Relaxed structures from a DFT study of these cases:
- a 2-atom Cu cluster on bare MgO(100)
- a single Cu adatom on bare MgO(100)
- a 3-atom Cu cluster on bare MgO(100)
- a 4-atom Cu cluster on bare MgO(100)
- a 5-atom Cu cluster on bare MgO(100)
- a 6-atom Cu cluster on bare MgO(100)

They can include metastable forms and reference structures, such as a clean host or a free molecule. Learned potentials proposed many of the starting structures, and made any amorphous part.

A slab (Cu5Mg48O48, net moment 1 μB), relaxed in r2SCAN+rVV10 with the first 32 atoms held:
101
Lattice="11.8655 0 0 0 11.8655 0 0 0 22.7" pbc="T T F"
O 1.465 1.476 2
O 4.431 1.476 2
O 7.398 1.476 2
O 10.364 1.476 2
Mg 2.948 2.96 2.04
Mg 5.915 2.96 2.04
Mg 8.881 2.96 2.04
Mg 11.847 2.96 2.04
O 1.465 4.443 2
O 4.431 4.443 2
O 7.398 4.443 2
O 10.364 4.443 2
Mg 2.948 5.926 2.04
Mg 5.915 5.926 2.04
Mg 8.881 5.926 2.04
Mg 11.847 5.926 2.04
O 1.465 7.409 2
O 4.431 7.409 2
O 7.398 7.409 2
O 10.364 7.409 2
Mg 2.948 8.892 2.04
Mg 5.915 8.892 2.04
Mg 8.881 8.892 2.04
Mg 11.847 8.892 2.04
O 1.465 10.376 2
O 4.431 10.376 2
O 7.398 10.376 2
O 10.364 10.376 2
Mg 2.948 11.859 2.04
Mg 5.915 11.859 2.04
Mg 8.881 11.859 2.04
Mg 11.847 11.859 2.04
Mg 1.468 1.48 4.117
Mg 4.428 1.48 4.117
Mg 7.396 1.479 4.124
Mg 10.364 1.479 4.125
O 2.948 2.96 4.115
O 5.912 2.961 4.115
O 8.881 2.96 4.117
O 11.85 2.958 4.115
Mg 1.468 4.439 4.117
Mg 4.428 4.439 4.117
Mg 7.397 4.441 4.125
Mg 10.366 4.44 4.124
O 2.949 5.923 4.115
O 5.915 5.927 4.122
O 8.879 5.936 4.138
O 11.85 5.924 4.118
Mg 1.469 7.406 4.121
Mg 4.428 7.407 4.122
Mg 7.388 7.398 4.113
Mg 10.375 7.397 4.114
O 2.948 8.892 4.117
O 5.921 8.89 4.131
O 8.881 8.892 4.142
O 11.841 8.895 4.131
Mg 1.468 10.378 4.122
Mg 4.427 10.379 4.12
Mg 7.387 10.388 4.114
Mg 10.374 10.386 4.112
O 8.883 11.849 4.138
O 2.947 11.861 4.116
O 5.912 11.861 4.118
O 11.847 11.857 4.123
Mg 0.015 0.026 6.212
Mg 5.885 0.024 6.213
O 1.471 1.482 6.232
O 4.425 1.482 6.231
O 7.388 1.489 6.224
O 10.372 1.484 6.228
Mg 2.948 2.959 6.204
Mg 5.912 2.959 6.207
Mg 8.881 2.96 6.211
Mg 11.85 2.96 6.207
O 1.471 4.437 6.231
O 4.425 4.437 6.232
O 7.39 4.435 6.228
O 10.374 4.43 6.224
Mg 0.012 5.896 6.213
Mg 2.948 5.923 6.206
Mg 5.881 5.893 6.212
O 1.478 7.402 6.227
O 4.422 7.403 6.229
O 10.402 7.388 6.22
Mg 0.048 8.885 6.236
Mg 2.948 8.892 6.209
Mg 5.848 8.899 6.236
Mg 8.881 8.892 6.174
O 1.474 10.382 6.229
O 4.418 10.383 6.226
O 7.36 10.396 6.22
Mg 2.949 11.862 6.206
Mg 8.873 0.06 6.265
Mg 8.889 5.859 6.266
O 7.358 7.388 6.252
O 10.404 10.396 6.252
Cu 7.714 7.66 8.22
Cu 10.048 10.124 8.22
Cu 10.105 7.602 8.283
Cu 7.657 10.182 8.282
Cu 8.88 8.893 9.788

A slab (Cu5Mg48O48, net moment 1 μB), relaxed in r2SCAN+rVV10 with the first 32 atoms held:
101
Lattice="11.8655 0 0 0 11.8655 0 0 0 22.7" pbc="T T F"
O 1.465 1.476 2
O 4.431 1.476 2
O 7.398 1.476 2
O 10.364 1.476 2
Mg 2.948 2.96 2.04
Mg 5.915 2.96 2.04
Mg 8.881 2.96 2.04
Mg 11.847 2.96 2.04
O 1.465 4.443 2
O 4.431 4.443 2
O 7.398 4.443 2
O 10.364 4.443 2
Mg 2.948 5.926 2.04
Mg 5.915 5.926 2.04
Mg 8.881 5.926 2.04
Mg 11.847 5.926 2.04
O 1.465 7.409 2
O 4.431 7.409 2
O 7.398 7.409 2
O 10.364 7.409 2
Mg 2.948 8.892 2.04
Mg 5.915 8.892 2.04
Mg 8.881 8.892 2.04
Mg 11.847 8.892 2.04
O 1.465 10.376 2
O 4.431 10.376 2
O 7.398 10.376 2
O 10.364 10.376 2
Mg 2.948 11.859 2.04
Mg 5.915 11.859 2.04
Mg 8.881 11.859 2.04
Mg 11.847 11.859 2.04
O 2.954 -0.001 4.116
Mg 1.471 1.476 4.122
Mg 4.428 1.474 4.123
Mg 7.391 1.48 4.117
Mg 10.367 1.478 4.122
O 2.95 2.961 4.117
O 5.914 2.96 4.118
O 8.878 2.962 4.117
O 11.848 2.962 4.118
Mg 1.471 4.437 4.119
Mg 4.43 4.441 4.119
Mg 7.391 4.439 4.118
Mg 10.364 4.439 4.121
O 2.951 5.92 4.114
O 5.917 5.925 4.119
O 8.884 5.932 4.129
O 11.838 5.931 4.128
Mg 1.479 7.404 4.115
Mg 4.429 7.411 4.122
Mg 7.39 7.406 4.123
Mg 10.363 7.405 4.113
O 2.952 8.889 4.115
O 5.92 8.893 4.121
O 8.893 8.89 4.147
O 11.828 8.887 4.14
Mg 1.478 10.387 4.11
Mg 4.426 10.377 4.124
Mg 7.39 10.38 4.123
Mg 10.366 10.383 4.116
O 5.916 11.859 4.12
O 8.881 11.854 4.126
O 11.838 11.857 4.127
Mg 0.019 0.045 6.243
Mg 8.848 0.037 6.205
O 1.474 1.494 6.228
O 4.433 1.478 6.238
O 7.391 1.484 6.236
O 10.356 1.486 6.222
Mg 2.953 2.958 6.207
Mg 5.908 2.959 6.205
Mg 8.881 2.959 6.203
Mg 11.848 2.958 6.208
O 1.471 4.435 6.234
O 4.432 4.443 6.236
O 7.391 4.437 6.237
O 10.363 4.44 6.237
Mg 0.018 5.881 6.206
Mg 2.957 5.924 6.207
Mg 5.904 5.923 6.206
Mg 8.847 5.884 6.208
O 1.478 7.386 6.196
O 4.437 7.405 6.233
O 7.391 7.403 6.24
Mg 0.111 8.898 6.2
Mg 2.965 8.893 6.247
Mg 5.898 8.892 6.211
Mg 8.81 8.897 6.222
O 1.48 10.387 6.154
O 4.44 10.376 6.238
O 7.389 10.383 6.24
Mg 2.95 11.856 6.239
Mg 5.903 11.863 6.21
O 10.331 7.36 6.32
O 10.319 10.404 6.283
Cu 10.711 7.813 8.191
Cu 10.768 10.196 8.184
Cu 0.841 11.27 9.039
Cu 2.665 9.863 9.147
Cu 0.506 8.954 9.327

A slab (Cu5Mg48O48, net moment 1 μB), relaxed in PBEsol with the first 32 atoms held:
101
Lattice="11.8655 0 0 0 11.8655 0 0 0 22.7" pbc="T T F"
O 1.465 1.476 2
O 4.431 1.476 2
O 7.398 1.476 2
O 10.364 1.476 2
Mg 2.948 2.96 2.04
Mg 5.915 2.96 2.04
Mg 8.881 2.96 2.04
Mg 11.847 2.96 2.04
O 1.465 4.443 2
O 4.431 4.443 2
O 7.398 4.443 2
O 10.364 4.443 2
Mg 2.948 5.926 2.04
Mg 5.915 5.926 2.04
Mg 8.881 5.926 2.04
Mg 11.847 5.926 2.04
O 1.465 7.409 2
O 4.431 7.409 2
O 7.398 7.409 2
O 10.364 7.409 2
Mg 2.948 8.892 2.04
Mg 5.915 8.892 2.04
Mg 8.881 8.892 2.04
Mg 11.847 8.892 2.04
O 1.465 10.376 2
O 4.431 10.376 2
O 7.398 10.376 2
O 10.364 10.376 2
Mg 2.948 11.859 2.04
Mg 5.915 11.859 2.04
Mg 8.881 11.859 2.04
Mg 11.847 11.859 2.04
O 2.954 0 4.128
Mg 1.471 1.475 4.136
Mg 4.427 1.474 4.136
Mg 7.391 1.48 4.13
Mg 10.367 1.478 4.136
O 2.95 2.961 4.129
O 5.914 2.96 4.13
O 8.877 2.962 4.129
O 11.848 2.962 4.13
Mg 1.471 4.437 4.133
Mg 4.431 4.441 4.132
Mg 7.392 4.439 4.131
Mg 10.365 4.439 4.136
O 2.951 5.92 4.125
O 5.917 5.925 4.131
O 8.885 5.933 4.143
O 11.837 5.932 4.142
Mg 1.48 7.405 4.131
Mg 4.428 7.412 4.136
Mg 7.391 7.406 4.138
Mg 10.364 7.405 4.124
O 2.952 8.889 4.128
O 5.92 8.892 4.134
Mg 1.479 10.386 4.125
Mg 4.424 10.377 4.139
Mg 7.39 10.38 4.138
Mg 10.366 10.383 4.128
O 5.916 11.86 4.132
O 8.881 11.854 4.138
O 11.837 11.856 4.141
O 8.894 8.889 4.162
O 11.827 8.886 4.157
Mg 8.847 0.038 6.231
Mg 2.954 2.958 6.23
Mg 5.908 2.958 6.228
Mg 8.88 2.959 6.226
Mg 11.848 2.958 6.232
Mg 0.019 5.881 6.237
Mg 2.959 5.923 6.228
Mg 5.904 5.923 6.229
Mg 8.845 5.883 6.235
O 1.48 7.383 6.224
Mg 0.114 8.899 6.232
Mg 5.898 8.892 6.235
O 1.482 10.389 6.177
Mg 5.903 11.863 6.233
Mg 0.019 0.046 6.274
O 1.475 1.496 6.258
O 4.433 1.479 6.267
O 7.389 1.485 6.264
O 10.356 1.488 6.25
O 1.473 4.434 6.262
O 4.433 4.442 6.264
O 7.39 4.436 6.266
O 10.363 4.439 6.266
O 4.438 7.404 6.262
O 7.389 7.402 6.269
Mg 2.966 8.894 6.285
Mg 8.809 8.897 6.253
O 4.442 10.377 6.267
O 7.387 10.384 6.269
O 10.312 10.406 6.309
Mg 2.95 11.855 6.272
O 10.327 7.356 6.359
Cu 10.711 7.821 8.214
Cu 10.77 10.209 8.201
Cu 0.855 11.27 9.028
Cu 2.662 9.841 9.182
Cu 0.497 8.962 9.355

A slab (Cu5Mg48O48, net moment 1 μB), relaxed in rev-vdW-DF2 with the first 32 atoms held:
101
Lattice="11.8655 0 0 0 11.8655 0 0 0 22.7" pbc="T T F"
O 1.465 1.476 2
O 4.431 1.476 2
O 7.398 1.476 2
O 10.364 1.476 2
Mg 2.948 2.96 2.04
Mg 5.915 2.96 2.04
Mg 8.881 2.96 2.04
Mg 11.847 2.96 2.04
O 1.465 4.443 2
O 4.431 4.443 2
O 7.398 4.443 2
O 10.364 4.443 2
Mg 2.948 5.926 2.04
Mg 5.915 5.926 2.04
Mg 8.881 5.926 2.04
Mg 11.847 5.926 2.04
O 1.465 7.409 2
O 4.431 7.409 2
O 7.398 7.409 2
O 10.364 7.409 2
Mg 2.948 8.892 2.04
Mg 5.915 8.892 2.04
Mg 8.881 8.892 2.04
Mg 11.847 8.892 2.04
O 1.465 10.376 2
O 4.431 10.376 2
O 7.398 10.376 2
O 10.364 10.376 2
Mg 2.948 11.859 2.04
Mg 5.915 11.859 2.04
Mg 8.881 11.859 2.04
Mg 11.847 11.859 2.04
O 2.953 -0.001 4.145
Mg 7.392 1.479 4.147
O 2.95 2.961 4.146
O 5.914 2.96 4.147
O 8.878 2.962 4.147
O 11.848 2.962 4.147
Mg 1.47 4.438 4.148
Mg 4.431 4.441 4.148
Mg 7.392 4.439 4.148
O 2.951 5.92 4.143
O 5.917 5.925 4.149
Mg 1.478 7.407 4.148
Mg 10.364 7.405 4.139
O 2.951 8.889 4.144
Mg 1.478 10.384 4.144
Mg 10.367 10.383 4.143
O 5.917 11.859 4.149
Mg 1.471 1.475 4.152
Mg 4.428 1.474 4.152
Mg 10.367 1.477 4.152
Mg 10.365 4.439 4.152
O 8.885 5.933 4.161
O 11.838 5.932 4.16
Mg 4.428 7.412 4.152
Mg 7.391 7.407 4.154
O 5.92 8.892 4.151
O 8.894 8.89 4.178
O 11.827 8.887 4.172
Mg 4.425 10.376 4.154
Mg 7.39 10.379 4.153
O 8.882 11.853 4.157
O 11.838 11.856 4.157
O 1.477 10.386 6.214
Mg 0.017 0.041 6.305
Mg 8.85 0.034 6.266
O 1.474 1.492 6.285
O 4.433 1.478 6.297
O 7.391 1.484 6.294
O 10.358 1.484 6.28
Mg 2.953 2.958 6.267
Mg 5.909 2.958 6.266
Mg 8.881 2.959 6.264
Mg 11.848 2.958 6.269
O 1.472 4.436 6.292
O 4.433 4.442 6.294
O 7.392 4.437 6.296
O 10.364 4.441 6.295
Mg 0.016 5.886 6.27
Mg 2.958 5.923 6.262
Mg 5.904 5.924 6.267
Mg 8.849 5.888 6.27
O 1.477 7.389 6.256
O 4.435 7.405 6.292
O 7.391 7.403 6.297
Mg 0.094 8.898 6.265
Mg 2.962 8.895 6.32
Mg 5.899 8.892 6.271
Mg 8.816 8.896 6.283
O 4.439 10.377 6.294
O 7.39 10.383 6.298
O 10.324 10.398 6.344
Mg 2.95 11.855 6.302
Mg 5.904 11.862 6.27
O 10.335 7.368 6.389
Cu 10.707 7.806 8.31
Cu 10.75 10.235 8.295
Cu 0.843 11.338 9.153
Cu 2.694 9.902 9.316
Cu 0.501 8.981 9.465

A slab (Cu5Mg48O48, net moment 1 μB), relaxed in PBEsol with the first 32 atoms held:
101
Lattice="11.8655 0 0 0 11.8655 0 0 0 22.7" pbc="T T F"
O 1.465 1.476 2
O 4.431 1.476 2
O 7.398 1.476 2
O 10.364 1.476 2
Mg 2.948 2.96 2.04
Mg 5.915 2.96 2.04
Mg 8.881 2.96 2.04
Mg 11.847 2.96 2.04
O 1.465 4.443 2
O 4.431 4.443 2
O 7.398 4.443 2
O 10.364 4.443 2
Mg 2.948 5.926 2.04
Mg 5.915 5.926 2.04
Mg 8.881 5.926 2.04
Mg 11.847 5.926 2.04
O 1.465 7.409 2
O 4.431 7.409 2
O 7.398 7.409 2
O 10.364 7.409 2
Mg 2.948 8.892 2.04
Mg 5.915 8.892 2.04
Mg 8.881 8.892 2.04
Mg 11.847 8.892 2.04
O 1.465 10.376 2
O 4.431 10.376 2
O 7.398 10.376 2
O 10.364 10.376 2
Mg 2.948 11.859 2.04
Mg 5.915 11.859 2.04
Mg 8.881 11.859 2.04
Mg 11.847 11.859 2.04
Mg 1.467 1.48 4.13
Mg 4.428 1.48 4.131
Mg 7.394 1.478 4.137
Mg 10.366 1.479 4.137
O 2.947 2.961 4.128
O 5.912 2.963 4.128
O 8.882 2.959 4.13
O 11.849 2.958 4.128
Mg 1.467 4.441 4.13
Mg 4.429 4.441 4.132
Mg 7.397 4.443 4.139
Mg 10.367 4.439 4.131
O 2.949 5.923 4.127
O 5.919 5.93 4.142
O 8.875 5.931 4.14
O 11.852 5.921 4.123
Mg 1.47 7.405 4.13
Mg 4.43 7.409 4.14
Mg 7.39 7.405 4.128
Mg 10.373 7.399 4.131
O 2.946 8.892 4.127
O 11.842 8.899 4.137
Mg 1.467 10.377 4.135
Mg 4.428 10.378 4.136
Mg 7.39 10.379 4.133
Mg 10.37 10.382 4.127
O 2.943 11.863 4.127
O 5.915 11.859 4.136
O 11.844 11.856 4.138
O 5.925 8.888 4.159
O 8.878 8.896 4.164
O 8.886 11.848 4.155
Mg 0.016 0.023 6.237
Mg 2.947 2.962 6.228
Mg 5.912 2.962 6.23
Mg 8.88 2.965 6.232
Mg 11.851 2.964 6.228
Mg 2.943 5.923 6.228
Mg 11.858 5.917 6.224
O 4.415 7.399 6.247
O 10.388 7.388 6.218
Mg 8.934 8.838 6.241
Mg 0.023 8.861 6.24
Mg 2.938 8.894 6.231
O 4.404 10.391 6.239
O 7.375 10.402 6.241
Mg 2.944 11.862 6.228
Mg 5.873 0.03 6.252
Mg 8.876 0.067 6.276
O 1.47 1.483 6.263
O 4.421 1.487 6.26
O 7.388 1.493 6.252
O 10.373 1.488 6.258
O 1.466 4.442 6.262
O 4.424 4.436 6.263
O 7.398 4.44 6.261
O 10.374 4.433 6.26
Mg 5.881 5.89 6.251
Mg 8.918 5.88 6.251
O 1.472 7.402 6.259
O 7.4 7.365 6.306
Mg 5.818 8.909 6.308
O 1.465 10.376 6.262
O 10.417 10.393 6.316
Cu 7.415 7.696 8.222
Cu 7.507 10.242 8.194
Cu 9.928 10.183 8.254
Cu 6.237 9.008 9.711
Cu 8.658 8.971 9.743

A slab (Cu5Mg48O48, net moment 1 μB), relaxed in rev-vdW-DF2 with the first 32 atoms held:
101
Lattice="11.8655 0 0 0 11.8655 0 0 0 22.7" pbc="T T F"
O 1.465 1.476 2
O 4.431 1.476 2
O 7.398 1.476 2
O 10.364 1.476 2
Mg 2.948 2.96 2.04
Mg 5.915 2.96 2.04
Mg 8.881 2.96 2.04
Mg 11.847 2.96 2.04
O 1.465 4.443 2
O 4.431 4.443 2
O 7.398 4.443 2
O 10.364 4.443 2
Mg 2.948 5.926 2.04
Mg 5.915 5.926 2.04
Mg 8.881 5.926 2.04
Mg 11.847 5.926 2.04
O 1.465 7.409 2
O 4.431 7.409 2
O 7.398 7.409 2
O 10.364 7.409 2
Mg 2.948 8.892 2.04
Mg 5.915 8.892 2.04
Mg 8.881 8.892 2.04
Mg 11.847 8.892 2.04
O 1.465 10.376 2
O 4.431 10.376 2
O 7.398 10.376 2
O 10.364 10.376 2
Mg 2.948 11.859 2.04
Mg 5.915 11.859 2.04
Mg 8.881 11.859 2.04
Mg 11.847 11.859 2.04
Mg 1.467 1.48 4.146
Mg 4.428 1.479 4.147
O 2.947 2.961 4.146
O 5.912 2.962 4.146
O 8.882 2.959 4.147
O 11.849 2.958 4.146
Mg 1.467 4.441 4.147
Mg 4.429 4.441 4.148
Mg 10.367 4.439 4.147
O 2.949 5.923 4.145
O 11.851 5.922 4.141
Mg 1.469 7.406 4.145
Mg 7.391 7.406 4.143
Mg 10.372 7.4 4.148
O 2.946 8.892 4.144
Mg 10.369 10.381 4.142
O 2.944 11.863 4.144
Mg 7.395 1.478 4.153
Mg 10.366 1.479 4.153
Mg 7.397 4.442 4.154
O 5.92 5.931 4.159
O 8.874 5.931 4.157
Mg 4.43 7.409 4.155
O 5.926 8.888 4.174
O 8.877 8.896 4.181
O 11.842 8.899 4.154
Mg 1.467 10.377 4.151
Mg 4.428 10.378 4.152
Mg 7.391 10.379 4.151
O 8.885 11.848 4.171
O 5.916 11.858 4.153
O 11.843 11.856 4.155
Mg 0.014 0.02 6.271
Mg 5.875 0.028 6.285
Mg 8.878 0.061 6.306
O 1.469 1.482 6.293
O 4.422 1.486 6.289
O 7.389 1.489 6.281
O 10.372 1.485 6.287
Mg 2.947 2.961 6.265
Mg 5.912 2.961 6.268
Mg 8.88 2.964 6.269
Mg 11.851 2.964 6.266
O 1.466 4.442 6.292
O 4.425 4.437 6.292
O 7.398 4.441 6.289
O 10.373 4.434 6.289
Mg 2.943 5.924 6.265
Mg 5.882 5.891 6.283
Mg 8.916 5.882 6.285
Mg 11.856 5.919 6.262
O 1.471 7.403 6.289
O 4.419 7.401 6.276
O 7.4 7.375 6.347
O 10.382 7.393 6.25
Mg 8.93 8.846 6.275
Mg 0.02 8.864 6.274
Mg 2.939 8.894 6.267
Mg 5.825 8.906 6.333
O 1.465 10.376 6.291
O 4.409 10.388 6.268
O 7.38 10.394 6.286
O 10.407 10.39 6.348
Mg 2.945 11.861 6.266
Cu 7.405 7.668 8.307
Cu 9.946 10.183 8.348
Cu 7.493 10.256 8.286
Cu 6.182 8.999 9.789
Cu 8.663 8.953 9.847

A slab (Cu6Mg48O48), relaxed in r2SCAN+rVV10 with the first 32 atoms held:
102
Lattice="11.8655 0 0 0 11.8655 0 0 0 22.7" pbc="T T F"
O 1.465 1.476 2
O 4.431 1.476 2
O 7.398 1.476 2
O 10.364 1.476 2
Mg 2.948 2.96 2.04
Mg 5.915 2.96 2.04
Mg 8.881 2.96 2.04
Mg 11.847 2.96 2.04
O 1.465 4.443 2
O 4.431 4.443 2
O 7.398 4.443 2
O 10.364 4.443 2
Mg 2.948 5.926 2.04
Mg 5.915 5.926 2.04
Mg 8.881 5.926 2.04
Mg 11.847 5.926 2.04
O 1.465 7.409 2
O 4.431 7.409 2
O 7.398 7.409 2
O 10.364 7.409 2
Mg 2.948 8.892 2.04
Mg 5.915 8.892 2.04
Mg 8.881 8.892 2.04
Mg 11.847 8.892 2.04
O 1.465 10.376 2
O 4.431 10.376 2
O 7.398 10.376 2
O 10.364 10.376 2
Mg 2.948 11.859 2.04
Mg 5.915 11.859 2.04
Mg 8.881 11.859 2.04
Mg 11.847 11.859 2.04
Mg 1.468 1.476 4.121
Mg 4.436 1.476 4.117
Mg 7.399 1.476 4.128
Mg 10.363 1.476 4.139
O 2.95 2.957 4.114
O 5.917 2.956 4.116
O 8.893 2.964 4.14
O 11.839 2.966 4.134
Mg 1.473 4.435 4.119
Mg 4.436 4.441 4.118
Mg 7.397 4.444 4.127
Mg 10.355 4.441 4.109
O 2.94 5.934 4.127
O 5.906 5.922 4.112
O 8.881 5.908 4.12
O 11.856 5.92 4.116
Mg 1.475 7.409 4.097
Mg 4.434 7.409 4.125
Mg 7.389 7.409 4.114
Mg 10.344 7.409 4.099
O 2.941 8.885 4.127
O 5.906 8.896 4.112
O 8.881 8.911 4.12
O 11.856 8.899 4.116
Mg 1.473 10.383 4.119
Mg 4.436 10.377 4.118
Mg 7.397 10.374 4.127
Mg 10.355 10.377 4.109
O 2.95 11.861 4.114
O 5.917 11.862 4.117
O 8.893 11.855 4.14
O 11.839 11.853 4.134
O 10.352 7.409 6.094
Mg 0.011 0.012 6.227
Mg 8.86 0.002 6.242
O 1.477 1.476 6.237
O 4.434 1.476 6.23
O 7.395 1.476 6.243
Mg 0.01 2.941 6.227
Mg 2.959 2.956 6.2
Mg 5.914 2.961 6.206
Mg 8.86 2.951 6.242
O 1.476 4.437 6.207
O 4.434 4.438 6.232
O 7.39 4.436 6.218
Mg 2.975 5.9 6.218
Mg 5.911 5.926 6.209
Mg 11.85 5.919 6.158
O 4.421 7.409 6.236
O 7.355 7.409 6.181
Mg 2.975 8.918 6.218
Mg 5.912 8.893 6.209
Mg 11.851 8.899 6.159
O 1.476 10.381 6.208
O 4.434 10.381 6.232
O 7.39 10.382 6.218
Mg 2.959 11.862 6.2
Mg 5.913 11.858 6.205
O 10.369 1.477 6.251
Mg 8.828 5.969 6.251
O 1.494 7.409 6.324
Mg 8.828 8.848 6.252
O 10.385 4.427 6.364
O 10.385 10.393 6.364
Cu 0.617 7.407 8.181
Cu 10.451 5.285 8.26
Cu 10.448 9.542 8.258
Cu 8.522 6.229 9.234
Cu 10.502 7.414 9.247
Cu 8.522 8.599 9.238

A slab (Cu6Mg48O48), relaxed in r2SCAN+rVV10 with the first 32 atoms held:
102
Lattice="11.8655 0 0 0 11.8655 0 0 0 22.7" pbc="T T F"
O 1.465 1.476 2
O 4.431 1.476 2
O 7.398 1.476 2
O 10.364 1.476 2
Mg 2.948 2.96 2.04
Mg 5.915 2.96 2.04
Mg 8.881 2.96 2.04
Mg 11.847 2.96 2.04
O 1.465 4.443 2
O 4.431 4.443 2
O 7.398 4.443 2
O 10.364 4.443 2
Mg 2.948 5.926 2.04
Mg 5.915 5.926 2.04
Mg 8.881 5.926 2.04
Mg 11.847 5.926 2.04
O 1.465 7.409 2
O 4.431 7.409 2
O 7.398 7.409 2
O 10.364 7.409 2
Mg 2.948 8.892 2.04
Mg 5.915 8.892 2.04
Mg 8.881 8.892 2.04
Mg 11.847 8.892 2.04
O 1.465 10.376 2
O 4.431 10.376 2
O 7.398 10.376 2
O 10.364 10.376 2
Mg 2.948 11.859 2.04
Mg 5.915 11.859 2.04
Mg 8.881 11.859 2.04
Mg 11.847 11.859 2.04
Mg 1.465 1.476 4.128
Mg 4.44 1.476 4.117
Mg 7.399 1.476 4.119
Mg 10.357 1.476 4.119
O 2.945 2.963 4.129
O 5.914 2.958 4.118
O 8.879 2.955 4.114
O 11.856 2.963 4.129
Mg 1.464 4.442 4.115
Mg 4.439 4.44 4.121
Mg 7.401 4.445 4.12
Mg 10.355 4.442 4.121
O 2.944 5.918 4.133
O 5.912 5.925 4.118
O 8.874 5.921 4.112
O 11.858 5.918 4.134
Mg 1.462 7.409 4.117
Mg 4.441 7.409 4.118
Mg 7.402 7.409 4.123
Mg 10.346 7.409 4.107
O 2.943 8.9 4.133
O 5.912 8.893 4.118
O 8.874 8.897 4.112
O 11.858 8.9 4.134
Mg 1.464 10.377 4.115
Mg 4.439 10.379 4.121
Mg 7.401 10.373 4.12
Mg 10.355 10.377 4.121
O 2.945 11.856 4.129
O 5.914 11.86 4.118
O 8.879 11.863 4.114
O 11.856 11.856 4.13
Mg 2.981 0.022 6.213
Mg 11.817 0.019 6.216
O 1.467 1.476 6.241
O 4.443 1.476 6.238
O 7.398 1.476 6.234
O 10.356 1.476 6.234
Mg 2.981 2.931 6.213
Mg 11.817 2.934 6.216
Mg 5.927 2.961 6.206
Mg 8.873 2.961 6.206
O 4.441 4.436 6.233
O 7.396 4.441 6.235
O 10.352 4.426 6.206
Mg 3.011 5.928 6.215
Mg 5.929 5.924 6.209
Mg 8.867 5.928 6.239
Mg 11.741 5.943 6.229
O 1.493 7.409 6.195
O 4.447 7.409 6.226
O 7.389 7.409 6.235
O 10.331 7.409 6.156
Mg 3.011 8.89 6.215
Mg 5.929 8.894 6.209
Mg 8.867 8.89 6.239
Mg 11.741 8.875 6.229
O 4.441 10.382 6.233
O 7.396 10.378 6.235
O 10.352 10.392 6.206
Mg 5.927 11.858 6.206
Mg 8.873 11.857 6.206
O 1.496 4.395 6.32
O 1.496 10.423 6.32
Cu 1.211 4.986 8.203
Cu 1.288 7.409 8.222
Cu 1.211 9.832 8.203
Cu 9.51 7.409 9.332
Cu 11.506 6.213 9.377
Cu 11.505 8.605 9.376

A slab (Cu6Mg48O48), relaxed in r2SCAN+rVV10 with the first 32 atoms held:
102
Lattice="11.8655 0 0 0 11.8655 0 0 0 22.7" pbc="T T F"
O 1.465 1.476 2
O 4.431 1.476 2
O 7.398 1.476 2
O 10.364 1.476 2
Mg 2.948 2.96 2.04
Mg 5.915 2.96 2.04
Mg 8.881 2.96 2.04
Mg 11.847 2.96 2.04
O 1.465 4.443 2
O 4.431 4.443 2
O 7.398 4.443 2
O 10.364 4.443 2
Mg 2.948 5.926 2.04
Mg 5.915 5.926 2.04
Mg 8.881 5.926 2.04
Mg 11.847 5.926 2.04
O 1.465 7.409 2
O 4.431 7.409 2
O 7.398 7.409 2
O 10.364 7.409 2
Mg 2.948 8.892 2.04
Mg 5.915 8.892 2.04
Mg 8.881 8.892 2.04
Mg 11.847 8.892 2.04
O 1.465 10.376 2
O 4.431 10.376 2
O 7.398 10.376 2
O 10.364 10.376 2
Mg 2.948 11.859 2.04
Mg 5.915 11.859 2.04
Mg 8.881 11.859 2.04
Mg 11.847 11.859 2.04
Mg 1.456 1.489 4.113
Mg 4.444 1.486 4.114
Mg 7.399 1.477 4.124
Mg 10.359 1.48 4.12
O 2.946 2.951 4.137
O 5.915 2.96 4.121
O 8.883 2.962 4.115
O 11.846 2.959 4.12
Mg 1.464 4.447 4.122
Mg 4.434 4.445 4.123
Mg 7.4 4.446 4.117
Mg 10.36 4.447 4.116
O 2.948 5.926 4.117
O 5.918 5.926 4.114
O 8.882 5.926 4.115
O 11.844 5.926 4.115
Mg 1.464 7.405 4.122
Mg 4.434 7.407 4.124
Mg 7.4 7.406 4.118
Mg 10.36 7.405 4.116
O 2.946 8.901 4.137
O 5.915 8.892 4.121
O 8.883 8.89 4.115
O 11.846 8.893 4.12
Mg 1.456 10.363 4.113
Mg 4.444 10.366 4.114
Mg 7.399 10.375 4.124
Mg 10.358 10.372 4.12
O 2.944 11.859 4.143
O 5.908 11.859 4.135
O 8.884 11.859 4.117
O 11.854 11.859 4.131
O 1.42 1.498 6.249
O 4.456 1.498 6.223
O 7.414 1.486 6.223
O 10.357 1.482 6.233
Mg 5.949 2.992 6.219
Mg 8.88 2.963 6.206
Mg 11.817 2.992 6.208
O 7.405 4.449 6.231
O 10.359 4.448 6.232
O 1.456 4.454 6.225
O 4.44 4.454 6.223
Mg 2.95 5.926 6.21
Mg 5.918 5.926 6.207
Mg 8.88 5.926 6.205
Mg 11.845 5.926 6.205
O 1.456 7.398 6.225
O 4.44 7.398 6.223
O 7.405 7.402 6.231
O 10.359 7.404 6.232
Mg 5.949 8.86 6.219
Mg 8.88 8.889 6.206
Mg 11.817 8.86 6.208
O 1.42 10.354 6.249
O 4.456 10.354 6.223
O 7.414 10.366 6.222
O 10.357 10.37 6.233
Mg 2.951 11.859 6.176
Mg 8.881 11.859 6.208
Mg 11.785 11.859 6.218
Mg 2.948 3.03 6.256
Mg 2.948 8.822 6.256
Mg 5.992 11.859 6.273
Cu 4.271 1.338 8.223
Cu 4.271 10.515 8.223
Cu 1.853 1.251 8.252
Cu 1.853 10.601 8.252
Cu 3.115 11.858 9.741
Cu 5.491 11.859 9.693
